Relaxed structures: amorphous Si73P15Al12 oxide

A learned potential made each cell by melting and quenching, and DFT then relaxed it at 0 K.

A cell of the glass, with its volume free (Al3O65P5Si24), relaxed in r2SCAN+rVV10:
97
Lattice="11.3797 0 0 0 11.3797 0 0 0 11.3797" pbc="T T T"
Si 3 4.282 0.482
O 6.144 5.036 0.542
O 8.832 5.033 0.497
O 3.399 9.452 0.645
Si 1.873 10.061 0.606
Si 1.921 1.599 0.783
O 7.63 2.47 0.835
Al 8.502 9.856 1.079
Si 6.842 1.14 1.193
Al 7.483 4.172 1.181
O 10.141 10.408 1.246
O 1.862 5.238 1.294
P 0.324 5.264 1.294
O 0.51 1.919 1.53
O 4.088 3.78 1.542
O 11.13 6.644 1.555
O 8.722 8.165 1.585
O 7.562 11.2 1.717
O 3.047 1.445 1.943
O 1.239 10.159 2.094
O 5.619 1.608 2.195
Si 4.262 2.426 2.398
O 11.223 4.325 2.405
Si 9.889 7.467 2.43
Si 11.042 10.113 2.532
Si 0.051 2.741 2.832
O 7.49 4.459 2.887
O 10.765 8.618 3.156
O 9.999 2.273 3.349
O 9.362 6.319 3.443
O 6.877 6.971 3.703
O 10.696 11.165 3.725
Si 7.892 5.682 3.776
O 3.937 2.977 3.897
O 1.212 2.737 3.967
O 6.853 9.677 4.029
O 8.121 0.554 4.147
Si 9.684 0.946 4.241
Si 2.616 2.538 4.717
Si 6.968 8.222 4.69
Si 6.971 11.08 4.845
O 5.359 0.145 4.852
O 2.959 0.916 4.917
O 7.829 5.236 5.377
O 8.372 8.236 5.522
O 7.487 2.696 5.559
O 10.092 1.312 5.735
P 4.191 0.489 5.783
O 5.735 8.105 5.769
O 2.588 3.2 6.191
P 7.809 3.935 6.246
O 7.335 10.922 6.406
O 4.675 1.732 6.578
O 3.64 10.809 6.694
O 9.214 3.999 6.914
O 5.05 6.094 7.012
O 0.597 0.112 7.101
Si 8.585 7.953 7.099
Si 10.673 1 7.199
P 5.715 7.508 7.21
O 9.935 7.143 7.329
Si 3.498 2.598 7.426
O 6.837 4.221 7.441
O 7.225 7.139 7.541
Si 8.104 10.814 7.817
Al 2.184 11.293 7.771
O 11.054 2.42 7.906
O 9.367 0.405 8.017
Si 5.479 4.878 8.035
O 8.635 9.302 7.975
Si 10.307 3.812 8.102
O 11.328 5.085 8.074
O 4.295 3.79 8.153
O 5.101 8.389 8.18
O 2.737 1.515 8.294
Si 10.884 6.597 8.519
O 0.749 7.556 8.801
O 2.015 9.95 8.77
O 6.909 11.109 8.918
O 5.824 5.58 9.418
O 9.542 3.862 9.537
Si 1.678 8.639 9.566
O 9.953 6.445 9.854
O 3.107 7.95 9.927
O 5.187 9.867 10.261
P 6.494 10.651 10.338
Si 9.767 5.031 10.633
O 3.714 5.261 10.839
Si 5.263 5.845 10.921
Si 4.229 8.644 10.856
O 7.623 9.813 10.894
O 1.015 9.08 11.005
O 6.172 0.565 11.11
O 2.266 2.947 11.283
O 11.308 4.757 11.285
O 5.196 7.434 11.306
O 1.869 0.211 11.362

A cell of the glass, with its volume free (Al5O68P5Si24), relaxed in r2SCAN+rVV10:
102
Lattice="11.2255 0 0 0 11.2255 0 0 0 11.2255" pbc="T T T"
Al 5.723 0.076 0.014
P 1.487 8.835 0.093
O 10.449 3.584 0.348
O 1.738 7.331 0.349
O 1.774 0.955 0.503
Si 7.625 7.427 0.464
Si 9.04 2.812 0.577
O 8.608 6.261 1.008
O 7.117 11.123 1.043
O 7.818 3.814 1.112
O 4.213 6.862 1.091
O 4.441 0.639 1.202
O 2.08 9.593 1.268
O 9.163 1.565 1.629
O 2.283 5.099 1.632
Si 2.643 6.666 1.556
Al 2.68 11.2 1.56
O 6.933 8.204 1.704
Si 8.326 0.23 2.036
Si 8.164 5.093 2.081
O 3.618 3.002 2.199
O 9.374 10.214 2.214
Si 4.21 1.545 2.587
Si 2.504 3.99 2.777
O 10.944 8.212 2.812
O 2.261 7.414 2.918
O 7.107 5.964 3.029
O 2.99 0.631 3.148
O 9.229 4.48 3.075
Si 7.097 7.603 3.221
O 1.135 3.158 3.289
Si 9.773 9.187 3.395
O 5.519 1.805 3.461
O 0.384 5.724 3.487
O 7.792 0.455 3.571
Si 0.763 7.255 3.587
Al 10.744 4.297 3.736
O 8.483 8.26 3.809
O 3.079 4.787 4.063
O 5.815 8.075 4.089
Si 6.428 0.779 4.335
O 5.518 10.68 4.494
O 10.447 9.954 4.655
Si 0.893 2.473 4.902
O 0.61 0.919 4.967
O 0.796 7.668 5.135
Si 5.253 9.208 5.098
O 10.832 3.37 5.197
O 3.69 8.965 5.427
Si 2.73 4.494 5.602
O 6.762 1.499 5.732
O 2.252 2.937 5.694
Si 0.111 10.79 5.714
O 7.298 4.164 6.196
O 4.157 4.831 6.326
O 1.627 5.418 6.26
O 1.468 10.115 6.283
O 7.361 7.133 6.398
Si 0.995 6.88 6.534
O 6.041 9.197 6.514
Si 6.882 2.728 6.749
Si 2.71 9.17 6.716
O 8.442 9.362 6.892
O 10.362 11.117 6.971
Al 7.399 5.585 7.221
P 7.202 8.435 7.222
O 10.814 6.711 7.265
O 2.102 7.775 7.294
O 5.301 2.93 7.391
P 4.797 4.351 7.628
O 3.63 9.738 7.915
Si 9.326 10.307 7.911
O 7.721 2.328 8.031
O 5.824 5.317 8.118
O 8.621 5.692 8.383
O 3.573 4.269 8.597
Si 10.18 5.911 8.556
O 6.989 8.264 8.659
O 8.423 0.01 8.839
O 10.936 4.548 8.789
O 10.159 9.338 8.896
Si 7.706 1.379 9.343
O 2.903 0.44 9.371
Si 3.481 10.151 9.456
O 0.967 2.261 9.606
O 10.473 6.901 9.84
O 4.103 7.203 9.767
O 6.249 1.093 9.933
O 2.147 9.261 10.016
P 3.278 4.158 10.149
Al 0.262 3.738 10.168
Si 10.029 8.395 10.18
Si 2.17 1.52 10.296
O 8.638 2.163 10.387
O 1.904 4.681 10.367
O 3.427 2.694 10.522
O 4.68 10.069 10.501
O 4.468 4.921 10.824
P 4.786 6.552 10.868
O 8.574 8.444 10.878
O 6.315 6.641 10.977
O 11.198 9.011 11.215

A cell of the glass, with its volume free (Al5O68P5Si24), relaxed in r2SCAN+rVV10:
102
Lattice="11.3973 0 0 0 11.3973 0 0 0 11.3973" pbc="T T T"
Si 3.609 4.426 0.153
Si 9.24 11.182 0.24
P 9.849 8.198 0.293
O 1.753 1.111 0.437
O 5.759 7.251 0.423
O 3.577 9.643 0.569
Si 0.199 1.436 0.666
O 10.728 0.082 0.894
Si 6.196 5.765 0.893
O 11.246 8.441 0.894
O 4.936 4.75 1.02
Al 4.578 8.267 1.134
O 8.074 0.23 1.163
O 2.313 4.871 1.154
O 9.019 7.405 1.315
O 3.336 7.108 1.484
O 11.336 2.46 1.934
P 2.492 6.065 2.117
Al 3.224 10.298 2.233
O 6.986 6.036 2.32
Si 0.64 8.325 2.346
O 1.12 6.73 2.376
O 5.946 2.188 2.506
O 8.826 2.386 2.451
Si 7.861 7.367 2.514
O 7.051 8.73 2.472
O 1.722 9.44 2.549
O 3.613 0.496 2.603
Al 7.374 1.097 2.561
O 4.58 9.139 2.736
O 6.189 11.182 2.822
P 10.203 2.536 3.008
O 3.448 3 3.028
Si 4.539 1.723 3.149
Si 6.042 9.725 3.302
O 3.082 5.577 3.438
O 10.877 8.34 3.479
O 10.586 1.239 3.879
O 10.37 3.75 3.858
O 8.647 7.394 3.929
Si 2.893 4.039 4.118
O 8.208 0.554 4.204
O 10.555 5.998 4.312
O 1.315 3.969 4.397
P 10.094 7.423 4.47
O 4.718 1.542 4.785
P 9.533 0.592 4.891
O 6.144 9.546 4.876
Si 11.393 4.701 5.081
O 10.152 10.688 5.31
O 3.795 3.935 5.445
O 10.128 8.034 5.819
Si 4.416 2.519 6.023
O 0.815 5.851 5.983
O 9.504 1.563 6.097
O 6.998 7.547 6.217
O 10.639 3.928 6.331
Si 6.729 9.165 6.314
Al 9.817 9.597 6.721
O 5.795 2.885 6.817
O 8.086 9.844 6.8
O 0.646 1.819 6.975
O 3.324 1.875 7.005
Si 10.58 2.461 6.98
O 7.168 5.205 7.233
Si 1.115 6.476 7.429
O 1.51 8.012 7.4
O 5.501 9.326 7.38
O 2.009 11.008 7.432
Si 2.003 1.18 7.635
Si 7.385 6.769 7.562
Si 6.135 4.098 7.818
O 2.249 5.483 8.049
O 8.906 7.115 8.002
O 10.898 9.771 8.019
Al 1.233 9.589 8.132
O 4.749 4.806 8.174
O 9.879 2.455 8.434
O 11.301 6.2 8.51
O 3.989 7.331 8.501
Si 5.217 8.357 8.643
Si 3.632 5.783 8.758
O 6.512 7.365 8.816
Si 9.855 6.407 9.078
O 1.984 1.696 9.2
O 6.837 3.602 9.181
O 9.13 5.063 9.551
O 2.124 9.636 9.71
O 4.857 9.33 9.882
Si 9.717 1.977 9.953
O 9.27 0.427 10.142
Si 7.942 4.175 10.206
O 3.521 5.481 10.349
O 3.795 0.3 10.424
O 9.995 7.376 10.441
Si 3.492 10.095 10.363
Si 2.755 1.524 10.597
O 11.114 2.208 10.737
O 8.648 2.864 10.784
O 3.468 2.91 11.071
O 7.274 5.115 11.31
O 9.191 9.522 11.386

A cell of the glass, with its volume free (Al5O68P5Si24), relaxed in r2SCAN+rVV10:
102
Lattice="11.3431 0 0 0 11.3431 0 0 0 11.3431" pbc="T T T"
O 6.283 3.53 0.14
Al 0.688 5.973 0.197
O 9.187 0.261 0.443
P 4.994 4.271 0.364
O 10.456 5.099 0.541
O 5.252 5.809 0.464
Si 6.49 6.838 0.519
P 5.728 9.776 0.646
O 10.398 2.62 0.676
O 9.293 8.746 0.657
O 5.71 8.255 0.878
O 1.656 10.128 1.292
Si 9.949 1.245 1.448
O 4.263 3.781 1.536
O 1.643 5.703 1.565
O 7.579 6.341 1.564
O 11.339 0.662 2.036
O 5.691 10.377 2.042
Si 9.379 8.769 2.276
Si 0.598 10.561 2.423
O 8.905 1.438 2.641
O 10.734 9.553 2.726
O 9.592 7.274 2.857
O 8.029 9.468 2.888
Si 8.415 6.152 2.962
Si 1.691 5.179 3.072
O 9.004 4.661 3.188
O 2.692 4.018 3.433
Al 4.461 3.956 3.431
O 5.194 5.676 3.365
Si 6.5 9.796 3.405
O 5.38 2.349 3.587
O 0.217 4.683 3.575
O 5.777 8.426 3.867
O 1.434 10.661 3.872
O 2 6.545 3.962
Si 10.198 4.217 4.224
O 7.516 6.561 4.221
Si 9.08 1.481 4.254
Si 5.897 6.789 4.302
O 6.35 11.112 4.317
O 10.206 2.61 4.519
Si 6.149 1.412 4.639
O 9.532 11.315 4.765
O 7.692 1.914 4.883
O 4.379 4.063 5.292
O 2.009 8.7 5.339
P 1.495 10.104 5.291
Si 1.797 7.019 5.46
O 9.93 4.926 5.655
O 5.431 6.658 5.833
O 0.281 6.917 5.984
O 0.186 10.279 6.03
O 2.582 10.953 6.018
O 5.488 1.514 6.11
Si 9.904 10.68 6.206
Al 4.253 5.499 6.308
Al 4.404 2.786 6.455
O 2.786 6.383 6.518
Si 10.7 5.824 6.739
O 9.288 9.31 6.788
O 3.094 1.778 7.066
O 9.691 0.585 7.192
P 2.798 0.36 7.407
O 9.631 6.703 7.554
O 4.263 4.153 7.659
O 0.265 4.841 7.67
Si 8.991 8.138 7.925
O 7.391 7.941 7.969
O 1.411 0.337 8.072
O 3.811 10.949 8.223
Si 9.303 0.997 8.704
O 5.477 6.065 8.651
O 8.431 2.295 8.994
O 1.43 2.794 9.05
O 6.41 3.59 9.02
Si 5.114 4.528 8.974
Si 6.252 7.459 9.001
Si 0.677 4.248 9.113
O 5.133 8.576 9.154
O 8.49 11.07 9.345
Si 0.956 1.29 9.377
O 9.599 8.518 9.366
O 10.724 1.154 9.454
Al 3.979 9.749 9.572
O 10.569 3.798 9.785
O 1.369 5.255 10.101
O 2.377 9.429 10.091
Si 7.318 2.866 10.187
O 4.218 4.231 10.33
O 7.07 7.091 10.386
O 1.652 0.582 10.648
O 11.211 10.037 10.718
Si 7.918 0.05 10.819
O 6.984 1.354 10.805
Si 10.382 8.633 10.776
O 8.477 3.815 11.001
Si 1.432 10.318 11.012
O 0.097 7.512 11.103
O 4.618 10.328 11.149
P 9.973 3.868 11.191
O 7.068 10.092 11.304
